Relaxed surfaces of InCu3B2O6 (R-3)

Miller indices refer to the conventional cell with roughly a = 5.2 Å, c = 15.7 Å. A slab's termination, or an adsorbate's site, needn't be the most stable one. Unless it was free, the lattice is the bulk crystal's, which may come from another functional.

A (01-18) slab (12 B, 18 Cu, 6 In and 36 O atoms), relaxed in r2SCAN with the first 28 atoms held:
72
Lattice="5.0374 0 0 0 13.0007 0 0 0 26.1264" pbc="T T F"
O 0.832 2.97 11.065
Cu 1.259 12.321 11.116
Cu 3.778 12.321 11.116
O 1.686 8.671 11.167
O 3.662 2.128 11.485
B 0 1.988 11.578
O 0.543 0.838 12.128
In 2.519 3.868 12.089
O 4.494 6.899 12.051
Cu 0 10.369 12.089
B 0 5.749 12.601
O 1.375 5.609 12.694
O 3.351 12.067 13.012
O 4.205 4.767 13.114
Cu 1.259 8.417 13.063
Cu 3.778 8.417 13.063
O 1.143 11.225 13.432
B 2.519 11.085 13.526
O 1.976 2.995 13.998
Cu 2.519 6.465 14.037
In 0 12.965 14.037
O 3.062 9.935 14.076
B 2.519 1.845 14.548
O 3.894 1.705 14.642
Cu 1.259 4.513 15.011
Cu 3.778 4.513 15.011
O 0.832 8.163 14.96
O 1.686 0.863 15.061
O 0.96 10.918 7.28
O 3.87 9.941 7.695
B 0.225 9.891 7.756
Cu 2.709 8.468 8.195
In 2.653 11.542 8.241
O 4.961 1.895 8.282
O 0.77 8.738 8.315
Cu 4.875 5.146 8.586
B 0.21 0.612 8.721
O 1.567 0.326 8.826
Cu 3.74 3.112 8.881
Cu 1.23 3.184 9.001
O 3.44 6.644 9.004
O 4.278 12.711 9.131
B 2.446 5.796 9.403
O 1.152 6.146 9.535
O 2.728 4.432 9.705
Cu 2.591 1.265 10.138
In 0.007 7.827 10.071
O 2.083 10.847 10.213
B 2.544 9.636 10.694
O 3.918 9.474 10.8
O 3.638 7.36 15.326
B 5.013 7.198 15.432
O 0.436 5.987 15.914
Cu 4.964 2.568 15.988
In 2.512 9.007 16.055
O 4.827 12.401 16.417
O 1.366 10.688 16.589
B 0.073 11.038 16.721
O 3.28 4.122 16.996
Cu 1.289 0.649 17.123
O 4.116 10.19 17.122
Cu 3.816 0.721 17.244
O 0.954 3.507 17.299
B 2.31 3.221 17.405
Cu 2.681 11.688 17.538
O 2.596 1.938 17.844
O 1.75 8.095 17.811
In 4.905 5.291 17.886
Cu 4.847 8.367 17.93
B 2.296 6.942 18.37
O 3.689 6.893 18.431
O 1.561 5.913 18.844
